Relaxed surfaces of Zn3N2 (Ia-3)

Miller indices refer to the conventional cell with roughly a = 9.7 Å. A slab's termination, or an adsorbate's site, needn't be the most stable one. Unless it was free, the lattice is the bulk crystal's, which may come from another functional.

A (100) slab (48 N and 72 Zn atoms), relaxed in r2SCAN+rVV10:
120
Lattice="9.686 0 0 0 9.686 0 0 0 30.4375" pbc="T T F"
Zn 6.246 1.289 7.66
Zn 3.44 3.554 7.66
Zn 3.48 6.112 7.81
Zn 6.206 8.417 7.81
N 7.552 0.02 7.93
N 2.134 4.823 7.93
N 4.843 2.421 7.985
N 4.843 7.264 8.176
Zn 1.31 6.09 9.312
Zn 8.376 8.439 9.312
Zn 3.858 1.397 9.38
Zn 5.828 3.446 9.38
Zn 8.347 1.197 9.526
Zn 1.339 3.646 9.526
Zn 5.804 6.222 9.612
Zn 3.882 8.307 9.612
N 2.38 2.255 10.329
N 7.306 2.588 10.329
N 0.134 4.922 10.435
N 2.457 7.224 10.366
N 7.229 7.305 10.366
N 9.552 9.607 10.435
N 4.761 0.08 10.548
N 4.925 4.763 10.548
Zn 6.288 1.212 11.346
Zn 3.398 3.631 11.346
Zn 8.258 5.953 11.266
Zn 1.428 8.576 11.266
Zn 0.923 1.414 11.397
Zn 8.762 3.429 11.397
Zn 3.814 6.244 11.535
Zn 5.872 8.285 11.535
Zn 1.178 5.851 11.945
Zn 8.508 8.678 11.945
Zn 3.627 0.957 11.98
Zn 6.059 3.886 11.98
N 4.843 2.421 12.636
N 0 7.264 12.658
N 2.645 4.851 12.809
N 7.509 4.86 12.827
N 2.177 9.669 12.827
N 7.041 9.678 12.809
N 0 2.421 12.903
N 4.843 7.264 12.95
Zn 8.499 0.988 13.756
Zn 1.187 3.855 13.756
Zn 6.046 5.854 13.759
Zn 3.639 8.675 13.759
Zn 5.806 1.417 14.044
Zn 3.88 3.426 14.044
Zn 8.709 6.257 14.034
Zn 0.977 8.272 14.034
Zn 1.411 1.214 14.22
Zn 8.275 3.629 14.22
Zn 3.413 6.036 14.281
Zn 6.273 8.493 14.281
N 0 0 15.219
N 4.843 0 15.219
N 7.265 2.223 15.201
N 2.421 2.62 15.201
N 0 4.843 15.219
N 4.843 4.843 15.219
N 7.265 7.066 15.236
N 2.421 7.463 15.236
Zn 3.413 1.193 16.157
Zn 6.273 3.65 16.157
Zn 1.411 6.057 16.218
Zn 8.275 8.472 16.218
Zn 8.709 1.414 16.403
Zn 0.977 3.429 16.403
Zn 5.806 6.26 16.393
Zn 3.88 8.269 16.393
Zn 6.046 1.011 16.679
Zn 3.639 3.832 16.679
Zn 8.499 5.831 16.681
Zn 1.187 8.698 16.681
N 4.843 2.421 17.488
N 0 7.264 17.535
N 2.645 0.008 17.629
N 7.509 0.017 17.611
N 2.177 4.826 17.611
N 7.041 4.835 17.629
N 0 2.421 17.78
N 4.843 7.264 17.801
Zn 1.178 1.008 18.493
Zn 8.508 3.835 18.493
Zn 3.627 5.8 18.457
Zn 6.059 8.729 18.457
Zn 3.814 1.401 18.903
Zn 5.872 3.442 18.903
Zn 0.923 6.257 19.04
Zn 8.762 8.272 19.04
Zn 6.288 6.055 19.091
Zn 3.398 8.474 19.091
Zn 8.258 1.11 19.172
Zn 1.428 3.733 19.172
N 4.761 4.923 19.889
N 4.925 9.606 19.889
N 0.134 0.079 20.003
N 9.552 4.764 20.003
N 2.457 2.381 20.072
N 7.229 2.462 20.072
N 2.38 7.098 20.108
N 7.306 7.431 20.108
Zn 5.804 1.379 20.826
Zn 3.882 3.464 20.826
Zn 8.347 6.04 20.911
Zn 1.339 8.489 20.911
Zn 1.31 1.247 21.125
Zn 8.376 3.596 21.125
Zn 3.858 6.24 21.057
Zn 5.828 8.289 21.057
N 4.843 2.421 22.262
N 7.552 4.863 22.507
N 4.843 7.264 22.452
N 2.134 9.666 22.507
Zn 3.48 1.269 22.628
Zn 6.206 3.574 22.628
Zn 6.246 6.132 22.778
Zn 3.44 8.397 22.778

A (100) slab with Zn4 beyond the crystal's formula (40 N and 64 Zn atoms), relaxed in r2SCAN+rVV10:
104
Lattice="9.686 0 0 0 9.686 0 0 0 26.0182" pbc="T T F"
Zn 3.987 1.626 6.989
Zn 5.699 3.217 6.989
Zn 0.856 6.469 6.989
Zn 8.83 8.06 6.989
Zn 8.451 1.263 7.761
Zn 1.235 3.58 7.761
Zn 6.078 6.106 7.761
Zn 3.608 8.423 7.761
N 2.425 2.224 8.133
N 7.261 2.619 8.133
N 2.418 7.067 8.133
N 7.268 7.462 8.133
N 4.716 0.108 8.256
N 4.97 4.735 8.256
N 0.127 4.951 8.256
N 9.559 9.578 8.256
Zn 6.199 1.23 9.124
Zn 3.487 3.613 9.124
Zn 8.33 6.073 9.124
Zn 1.356 8.456 9.124
Zn 0.986 1.347 9.289
Zn 8.7 3.496 9.289
Zn 3.857 6.19 9.289
Zn 5.829 8.339 9.289
Zn 3.585 0.996 9.689
Zn 6.101 3.847 9.689
Zn 1.258 5.839 9.689
Zn 8.428 8.69 9.689
N 4.843 2.421 10.415
N 0 7.264 10.415
N 7.007 0.022 10.601
N 2.679 4.821 10.601
N 7.522 4.865 10.601
N 2.164 9.664 10.601
N 0 2.421 10.724
N 4.843 7.264 10.724
Zn 8.485 0.992 11.537
Zn 1.201 3.851 11.537
Zn 6.044 5.835 11.537
Zn 3.642 8.694 11.537
Zn 5.801 1.419 11.838
Zn 3.885 3.424 11.838
Zn 8.728 6.262 11.838
Zn 0.958 8.267 11.838
Zn 1.416 1.204 12.046
Zn 8.27 3.639 12.046
Zn 3.427 6.047 12.046
Zn 6.259 8.482 12.046
N 0 0 13.009
N 4.843 0 13.009
N 7.264 2.224 13.009
N 2.421 2.619 13.009
N 0 4.843 13.009
N 4.843 4.843 13.009
N 7.264 7.066 13.009
N 2.421 7.462 13.009
Zn 3.427 1.204 13.972
Zn 6.259 3.639 13.972
Zn 1.416 6.047 13.972
Zn 8.27 8.482 13.972
Zn 8.728 1.419 14.18
Zn 0.958 3.424 14.18
Zn 5.801 6.262 14.18
Zn 3.885 8.267 14.18
Zn 6.044 0.992 14.481
Zn 3.642 3.851 14.481
Zn 8.485 5.835 14.481
Zn 1.201 8.694 14.481
N 4.843 2.421 15.294
N 0 7.264 15.294
N 7.522 0.022 15.417
N 2.164 4.821 15.417
N 7.007 4.865 15.417
N 2.679 9.664 15.417
N 0 2.421 15.604
N 4.843 7.264 15.604
Zn 1.258 0.996 16.329
Zn 8.428 3.847 16.329
Zn 3.585 5.839 16.329
Zn 6.101 8.69 16.329
Zn 3.857 1.347 16.729
Zn 5.829 3.496 16.729
Zn 0.986 6.19 16.729
Zn 8.7 8.339 16.729
Zn 8.33 1.23 16.894
Zn 1.356 3.613 16.894
Zn 6.199 6.073 16.894
Zn 3.487 8.456 16.894
N 0.127 0.108 17.762
N 9.559 4.735 17.762
N 4.716 4.951 17.762
N 4.97 9.578 17.762
N 2.418 2.224 17.885
N 7.268 2.619 17.885
N 2.425 7.067 17.885
N 7.261 7.462 17.885
Zn 6.078 1.263 18.257
Zn 3.608 3.58 18.257
Zn 8.451 6.106 18.257
Zn 1.235 8.423 18.257
Zn 0.856 1.626 19.03
Zn 8.83 3.217 19.03
Zn 3.987 6.469 19.03
Zn 5.699 8.06 19.03

A (100) slab with Zn3 beyond the crystal's formula (46 N and 72 Zn atoms), relaxed in r2SCAN+rVV10:
118
Lattice="9.686 0 0 0 9.686 0 0 0 28.8758" pbc="T T F"
N 7.272 0.015 6.507
Zn 5.936 8.426 6.502
Zn 8.64 8.481 6.688
N 0.02 7.099 7.273
N 5.07 7.081 7.391
Zn 1.146 5.536 7.831
Zn 7.152 1.054 8.048
Zn 5.911 5.447 8.107
Zn 3.376 6.692 8.158
Zn 8.267 6.318 8.331
Zn 3.088 4.178 8.532
Zn 0.886 8.211 8.608
Zn 8.287 3.845 8.865
Zn 5.752 8.227 8.967
Zn 1.13 1.318 9.197
N 7.407 2.266 9.454
N 2.381 2.625 9.54
N 4.794 4.704 9.581
N 0.005 4.962 9.581
N 2.388 7.488 9.645
N 0.009 9.632 9.701
N 7.17 7.101 9.762
N 4.907 9.68 9.794
Zn 3.512 1.21 10.318
Zn 6.179 3.492 10.461
Zn 1.49 6.086 10.649
Zn 8.179 8.555 10.558
Zn 0.931 3.516 10.722
Zn 8.655 1.467 10.789
Zn 5.658 6.148 10.789
Zn 3.829 8.29 10.781
Zn 8.43 5.898 11.033
Zn 6.024 0.894 11.081
Zn 3.65 3.808 11.1
Zn 1.2 8.729 11.179
N 4.886 2.416 11.816
N 0.013 7.256 11.862
N 2.649 0.059 12.027
N 2.226 4.809 12.01
N 7.026 4.802 11.952
N 7.496 0.028 12.063
N 0.003 2.459 12.174
N 4.809 7.244 12.235
Zn 8.48 3.899 12.944
Zn 1.198 1.013 12.985
Zn 3.624 5.804 13.031
Zn 6.03 8.696 13.017
Zn 3.868 1.405 13.187
Zn 5.824 3.427 13.227
Zn 0.931 6.281 13.302
Zn 8.706 8.263 13.252
Zn 6.266 6.039 13.44
Zn 8.27 1.213 13.513
Zn 1.433 3.645 13.474
Zn 3.412 8.481 13.468
N 0 0 14.438
N 4.843 0 14.438
N 2.436 2.23 14.438
N 7.269 2.638 14.437
N 0 4.843 14.438
N 4.843 4.843 14.438
N 2.417 7.048 14.439
N 7.25 7.456 14.438
Zn 6.274 1.204 15.408
Zn 3.42 3.647 15.436
Zn 8.253 6.041 15.402
Zn 1.416 8.473 15.363
Zn 0.98 1.423 15.624
Zn 8.755 3.405 15.574
Zn 3.862 6.259 15.649
Zn 5.818 8.281 15.689
Zn 6.062 3.882 15.845
Zn 3.656 0.99 15.859
Zn 1.206 5.787 15.931
Zn 8.488 8.673 15.891
N 4.877 2.442 16.641
N 9.683 7.227 16.701
N 7.037 9.627 16.849
N 2.19 9.658 16.813
N 2.66 4.884 16.924
N 7.46 4.877 16.865
N 9.673 2.43 17.014
N 4.8 7.27 17.06
Zn 8.486 0.957 17.696
Zn 1.256 3.788 17.843
Zn 6.036 5.878 17.776
Zn 3.662 8.792 17.795
Zn 5.857 1.396 18.095
Zn 4.028 3.538 18.087
Zn 1.031 8.219 18.087
Zn 8.196 3.6 18.227
Zn 8.755 6.17 18.154
Zn 1.507 1.131 18.318
Zn 3.507 6.194 18.415
Zn 6.174 8.476 18.557
N 4.779 0.006 19.082
N 2.516 2.585 19.114
N 9.677 0.054 19.174
N 7.298 2.198 19.231
N 9.681 4.724 19.295
N 4.892 4.982 19.295
N 7.305 7.061 19.336
N 2.279 7.42 19.422
Zn 8.556 8.368 19.679
Zn 3.934 1.459 19.908
Zn 1.398 5.841 20.01
Zn 8.8 1.475 20.268
Zn 6.598 5.508 20.344
Zn 1.419 3.368 20.545
Zn 6.31 2.994 20.718
Zn 3.775 4.239 20.769
Zn 2.534 8.632 20.828
Zn 8.54 4.15 21.045
N 4.616 2.605 21.485
N 9.666 2.587 21.602
Zn 1.046 1.205 22.187
Zn 3.75 1.26 22.374
N 2.414 9.671 22.369

A (100) slab with Zn3 beyond the crystal's formula (46 N and 72 Zn atoms, net moment 1.9 μB), relaxed in r2SCAN+rVV10:
118
Lattice="9.686 0 0 0 9.686 0 0 0 28.8758" pbc="T T F"
N 7.276 0.009 6.499
Zn 5.931 8.43 6.49
Zn 8.636 8.466 6.679
N 0.018 7.087 7.264
N 5.057 7.091 7.375
Zn 1.159 5.537 7.81
Zn 7.154 1.041 8.045
Zn 5.891 5.468 8.104
Zn 3.369 6.714 8.158
Zn 8.282 6.306 8.351
Zn 3.089 4.178 8.528
Zn 0.875 8.205 8.603
Zn 8.359 3.784 8.927
Zn 5.749 8.231 8.958
Zn 1.129 1.313 9.195
N 7.4 2.249 9.456
N 2.378 2.622 9.534
N 4.794 4.701 9.573
N 0.01 4.974 9.57
N 2.381 7.493 9.646
N 0.005 9.627 9.699
N 7.162 7.092 9.755
N 4.908 9.683 9.79
Zn 3.51 1.21 10.319
Zn 6.177 3.489 10.451
Zn 8.17 8.548 10.554
Zn 0.949 3.516 10.732
Zn 1.494 6.09 10.654
Zn 8.654 1.45 10.799
Zn 5.653 6.146 10.789
Zn 3.829 8.292 10.778
Zn 8.427 5.9 11.045
Zn 6.022 0.89 11.082
Zn 3.656 3.81 11.099
Zn 1.199 8.732 11.177
N 4.886 2.416 11.813
N 7.025 4.797 11.948
N 0.013 7.254 11.86
N 2.648 0.062 12.026
N 2.227 4.805 12.007
N 7.498 0.025 12.063
N 0.003 2.459 12.171
N 4.807 7.243 12.233
Zn 8.478 3.893 12.943
Zn 1.197 1.014 12.985
Zn 3.622 5.803 13.032
Zn 6.029 8.694 13.018
Zn 3.867 1.406 13.186
Zn 5.822 3.425 13.225
Zn 0.928 6.285 13.305
Zn 8.706 8.264 13.25
Zn 6.265 6.037 13.438
Zn 8.266 1.209 13.518
Zn 1.434 3.648 13.479
Zn 3.412 8.482 13.465
N 0 0 14.438
N 4.843 0 14.438
N 2.436 2.231 14.44
N 7.268 2.639 14.437
N 0 4.843 14.438
N 4.843 4.843 14.438
N 2.418 7.047 14.439
N 7.25 7.455 14.435
Zn 6.274 1.204 15.411
Zn 3.421 3.649 15.438
Zn 8.252 6.038 15.396
Zn 1.42 8.477 15.358
Zn 0.98 1.422 15.626
Zn 8.758 3.401 15.57
Zn 3.864 6.261 15.65
Zn 5.819 8.28 15.689
Zn 6.064 3.883 15.844
Zn 3.657 0.992 15.858
Zn 1.208 5.793 15.933
Zn 8.489 8.672 15.891
N 4.879 2.443 16.643
N 9.683 7.227 16.705
N 7.038 9.624 16.849
N 2.188 9.661 16.813
N 2.661 4.889 16.928
N 7.459 4.881 16.869
N 9.672 2.432 17.016
N 4.8 7.27 17.062
Zn 8.487 0.954 17.699
Zn 1.259 3.786 17.831
Zn 6.03 5.876 17.777
Zn 3.664 8.796 17.794
Zn 5.857 1.394 18.097
Zn 4.033 3.54 18.087
Zn 8.737 6.17 18.144
Zn 1.032 8.236 18.077
Zn 8.192 3.596 18.222
Zn 1.516 1.138 18.322
Zn 3.509 6.197 18.425
Zn 6.176 8.476 18.557
N 4.778 0.003 19.086
N 2.524 2.594 19.121
N 9.681 0.059 19.176
N 7.305 2.193 19.23
N 9.676 4.712 19.305
N 4.892 4.985 19.303
N 7.308 7.064 19.342
N 2.286 7.437 19.42
Zn 8.557 8.373 19.681
Zn 3.937 1.455 19.918
Zn 1.327 5.902 19.949
Zn 8.811 1.481 20.272
Zn 6.597 5.508 20.348
Zn 1.404 3.38 20.525
Zn 6.317 2.972 20.718
Zn 3.795 4.218 20.772
Zn 2.532 8.645 20.831
Zn 8.527 4.149 21.065
N 4.629 2.595 21.5
N 9.668 2.599 21.611
Zn 1.05 1.22 22.196
Zn 3.755 1.256 22.386
N 2.41 9.677 22.377

A (100) slab with Zn6 beyond the crystal's formula (40 N and 66 Zn atoms), relaxed in r2SCAN+rVV10:
106
Lattice="9.686 0 0 0 9.686 0 0 0 26.5004" pbc="T T F"
Zn 3.555 0.38 6.798
Zn 5.808 1.763 7.141
Zn 1.15 8.246 7.092
Zn 9.047 6.638 7.218
Zn 3.913 3.191 7.317
Zn 1.396 1.055 7.624
Zn 8.45 3.661 7.962
Zn 3.631 6.089 8.031
Zn 6.1 8.388 7.985
N 7.27 2.282 8.331
N 7.336 7.076 8.338
N 4.899 0.054 8.367
N 2.385 2.568 8.411
N 2.453 7.429 8.447
N 4.737 4.695 8.461
N 9.602 4.983 8.465
N 0.12 9.671 8.575
Zn 8.351 8.522 9.307
Zn 6.219 3.627 9.389
Zn 1.375 6.067 9.406
Zn 3.363 1.263 9.529
Zn 8.777 1.418 9.457
Zn 0.971 3.463 9.478
Zn 5.883 6.201 9.513
Zn 3.855 8.315 9.593
Zn 6.072 1 9.831
Zn 3.586 3.871 9.939
Zn 8.447 5.877 9.883
Zn 1.233 8.709 9.91
N 4.837 2.405 10.638
N 0.008 7.265 10.671
N 7.023 4.838 10.823
N 7.464 9.684 10.793
N 2.184 4.865 10.865
N 2.671 9.671 10.887
N 9.684 2.444 10.969
N 4.881 7.239 10.959
Zn 1.186 0.986 11.799
Zn 8.503 3.892 11.769
Zn 3.646 5.851 11.792
Zn 6.036 8.706 11.751
Zn 3.902 1.436 12.122
Zn 5.802 3.43 12.066
Zn 0.96 6.276 12.099
Zn 8.719 8.278 12.058
Zn 8.261 1.222 12.206
Zn 1.417 3.633 12.271
Zn 6.268 6.051 12.282
Zn 3.403 8.496 12.348
N 7.259 2.621 13.223
N 7.269 7.467 13.248
N 0 0 13.25
N 4.843 0 13.25
N 2.417 2.219 13.252
N 0 4.843 13.25
N 4.843 4.843 13.25
N 2.426 7.065 13.278
Zn 6.283 1.19 14.153
Zn 3.418 3.635 14.218
Zn 8.269 6.053 14.23
Zn 1.425 8.464 14.294
Zn 0.967 1.408 14.442
Zn 8.726 3.41 14.402
Zn 3.884 6.256 14.434
Zn 5.784 8.25 14.379
Zn 3.65 0.98 14.749
Zn 6.04 3.835 14.708
Zn 1.183 5.794 14.732
Zn 8.5 8.7 14.702
N 4.805 2.447 15.541
N 0.002 7.242 15.531
N 7.014 0.015 15.613
N 7.502 4.821 15.635
N 2.222 0.002 15.708
N 2.663 4.848 15.677
N 9.678 2.421 15.829
N 4.849 7.281 15.862
Zn 8.453 0.977 16.59
Zn 1.239 3.809 16.617
Zn 6.1 5.815 16.561
Zn 3.614 8.686 16.67
Zn 5.831 1.371 16.908
Zn 3.803 3.485 16.987
Zn 8.715 6.223 17.023
Zn 0.909 8.268 17.043
Zn 6.323 8.423 16.972
Zn 8.311 3.619 17.095
Zn 3.467 6.059 17.112
Zn 1.335 1.164 17.193
N 9.566 0.015 17.925
N 0.084 4.703 18.035
N 4.949 4.991 18.039
N 7.233 2.256 18.054
N 7.301 7.118 18.089
N 4.787 9.632 18.133
N 2.35 2.61 18.163
N 2.416 7.404 18.17
Zn 3.586 1.298 18.515
Zn 6.055 3.597 18.469
Zn 1.236 6.025 18.539
Zn 8.289 8.631 18.877
Zn 5.773 6.495 19.183
Zn 0.639 3.048 19.282
Zn 8.536 1.44 19.409
Zn 3.878 7.923 19.359
Zn 6.131 9.306 19.702

A (100) slab with Zn28 beyond the crystal's formula (32 N and 76 Zn atoms), relaxed in r2SCAN+rVV10:
108
Lattice="9.686 0 0 0 9.686 0 0 0 30.4375" pbc="T T F"
Zn 7.824 9.581 8.145
Zn 6.912 5.188 8.256
Zn 5.454 0.218 8.45
Zn 6.07 7.492 8.766
Zn 8.599 7.244 8.885
Zn 6.043 2.798 9.011
Zn 8.689 2.147 9.076
Zn 9.183 4.761 9.08
Zn 3.707 1.564 9.189
Zn 1.319 6.317 9.27
Zn 3.729 8.504 9.36
Zn 1.329 3.401 9.494
Zn 4.9 5.001 9.649
Zn 0.047 9.519 9.608
N 2.527 7.367 10.282
N 2.545 2.316 10.475
N 7.282 2.409 10.564
N 7.187 7.378 10.552
Zn 6.405 0.804 11.179
Zn 7.891 5.701 11.181
Zn 8.887 3.359 11.417
Zn 5.577 8.188 11.422
Zn 1.105 1.336 11.51
Zn 3.514 3.716 11.5
Zn 3.637 6.278 11.522
Zn 1.404 8.466 11.477
Zn 3.844 0.909 11.813
Zn 0.827 5.621 11.828
Zn 6.222 3.491 11.901
Zn 8.314 8.368 11.872
N 4.773 2.449 12.701
N 2.468 4.943 12.727
N 0.065 7.266 12.656
N 2.311 0.052 12.774
N 0.059 2.387 12.934
N 7.378 4.788 12.873
N 7.114 9.628 12.864
N 4.75 7.227 12.963
Zn 8.605 0.902 13.641
Zn 5.891 5.744 13.676
Zn 1.238 3.814 13.825
Zn 3.62 8.693 13.834
Zn 5.881 1.35 13.968
Zn 8.651 6.206 13.969
Zn 0.931 8.175 14.145
Zn 3.926 3.322 14.203
Zn 8.292 3.579 14.228
Zn 3.297 6 14.245
Zn 6.235 8.417 14.213
Zn 1.505 1.143 14.262
N 7.23 2.216 15.205
N 2.388 2.611 15.244
N 4.8 4.837 15.238
N 9.681 4.827 15.222
N 7.282 7.046 15.196
N 0.003 9.666 15.213
N 4.835 9.676 15.235
N 2.421 7.456 15.257
Zn 3.435 1.238 16.244
Zn 6.32 3.658 16.181
Zn 1.39 6.073 16.24
Zn 8.188 8.499 16.171
Zn 8.721 1.446 16.283
Zn 5.798 6.294 16.3
Zn 1.009 3.446 16.475
Zn 3.818 8.286 16.469
Zn 6.044 0.993 16.64
Zn 8.472 5.829 16.638
Zn 3.723 3.919 16.8
Zn 1.105 8.744 16.761
N 4.858 2.425 17.51
N 9.646 7.266 17.503
N 2.571 0.023 17.608
N 7.117 4.789 17.647
N 2.237 4.865 17.622
N 7.386 9.622 17.647
N 9.623 2.359 17.752
N 4.883 7.207 17.76
Zn 1.342 1.252 18.568
Zn 8.579 3.823 18.565
Zn 3.478 6.097 18.572
Zn 5.912 8.681 18.572
Zn 5.865 3.462 18.932
Zn 8.629 8.293 18.917
Zn 8.336 1.111 19.013
Zn 6.175 5.962 19.021
Zn 0.801 6.308 19.048
Zn 4.02 1.46 19.054
Zn 1.531 3.959 19.273
Zn 3.267 8.801 19.257
N 2.37 2.331 19.909
N 2.447 7.171 19.908
N 7.316 2.528 19.951
N 7.199 7.366 19.965
Zn 4.85 4.839 20.891
Zn 9.662 9.652 20.88
Zn 6.129 1.418 20.969
Zn 8.388 6.253 20.977
Zn 8.336 3.514 21.226
Zn 6.177 8.366 21.226
Zn 0.976 2.294 21.418
Zn 3.731 2.556 21.431
Zn 3.841 7.171 21.427
Zn 1.097 7.362 21.45
Zn 4.319 0.066 21.623
Zn 0.5 4.887 21.663
Zn 1.993 0.011 22.211
Zn 2.833 4.893 22.217

A (100) slab with Zn28 beyond the crystal's formula (32 N and 76 Zn atoms), relaxed in r2SCAN+rVV10:
108
Lattice="9.686 0 0 0 9.686 0 0 0 30.4375" pbc="T T F"
Zn 7.79 9.552 8.144
Zn 6.892 5.139 8.24
Zn 5.429 0.191 8.496
Zn 6.038 7.453 8.793
Zn 8.596 7.249 8.891
Zn 8.643 2.163 9.049
Zn 5.978 2.78 9.016
Zn 9.177 4.761 9.016
Zn 3.654 1.52 9.191
Zn 1.316 6.283 9.259
Zn 3.698 8.454 9.367
Zn 1.315 3.403 9.495
Zn 4.877 5.044 9.63
Zn 0.029 9.566 9.6
N 2.477 7.346 10.309
N 2.532 2.325 10.486
N 7.261 2.434 10.549
N 7.216 7.372 10.54
Zn 6.38 0.82 11.154
Zn 7.936 5.701 11.174
Zn 8.881 3.363 11.398
Zn 5.594 8.182 11.402
Zn 1.086 1.35 11.511
Zn 3.518 3.737 11.479
Zn 3.637 6.295 11.533
Zn 1.376 8.495 11.467
Zn 3.812 0.95 11.826
Zn 0.857 5.657 11.847
Zn 6.213 3.517 11.889
Zn 8.317 8.387 11.858
N 4.77 2.471 12.699
N 2.48 4.944 12.738
N 0.056 7.282 12.661
N 2.298 0.059 12.779
N 7.097 9.641 12.835
N 0.042 2.401 12.929
N 7.378 4.801 12.863
N 4.755 7.245 12.954
Zn 8.595 0.901 13.615
Zn 5.896 5.761 13.67
Zn 1.234 3.82 13.824
Zn 3.619 8.704 13.828
Zn 5.876 1.366 13.953
Zn 8.644 6.22 13.965
Zn 0.931 8.188 14.147
Zn 3.917 3.346 14.202
Zn 8.292 3.585 14.206
Zn 6.229 8.433 14.194
Zn 1.495 1.153 14.264
Zn 3.302 6.01 14.252
N 4.836 0.005 15.228
N 7.226 2.225 15.202
N 2.383 2.618 15.236
N 9.679 4.836 15.21
N 4.812 4.855 15.239
N 7.267 7.061 15.185
N 9.656 9.673 15.199
N 2.423 7.467 15.253
Zn 3.449 1.257 16.232
Zn 8.758 1.494 16.236
Zn 6.337 3.69 16.173
Zn 1.385 6.095 16.243
Zn 8.145 8.519 16.184
Zn 5.775 6.34 16.289
Zn 1.032 3.475 16.484
Zn 3.8 8.307 16.471
Zn 6.076 1.022 16.614
Zn 8.462 5.824 16.612
Zn 3.75 3.942 16.822
Zn 1.053 8.766 16.766
N 4.884 2.441 17.507
N 9.598 7.282 17.487
N 2.535 0.04 17.572
N 2.253 4.887 17.604
N 9.614 2.369 17.738
N 7.14 4.783 17.659
N 7.325 9.586 17.699
N 4.899 7.245 17.775
Zn 1.372 1.325 18.547
Zn 8.65 3.884 18.607
Zn 3.473 6.142 18.578
Zn 5.704 8.868 18.59
Zn 5.928 3.491 18.924
Zn 8.478 8.231 18.905
Zn 8.361 1.102 18.964
Zn 4.041 1.481 19.043
Zn 6.215 6.031 18.971
Zn 0.755 6.35 19.039
Zn 1.538 4.023 19.287
Zn 3.103 8.83 19.259
N 2.418 2.406 19.888
N 2.377 7.164 19.898
N 7.372 2.517 19.952
N 7.309 7.188 20.126
Zn 4.867 4.953 20.836
Zn 0.029 9.483 20.812
Zn 6.154 1.442 20.946
Zn 8.531 6.081 21.07
Zn 8.485 3.335 21.247
Zn 6.156 8.253 21.182
Zn 4.331 0.083 21.433
Zn 1.125 2.07 21.417
Zn 3.791 2.674 21.397
Zn 3.748 7.277 21.54
Zn 1.184 7.084 21.636
Zn 0.582 4.656 21.931
Zn 2.043 9.399 22.204
Zn 2.943 4.978 22.291
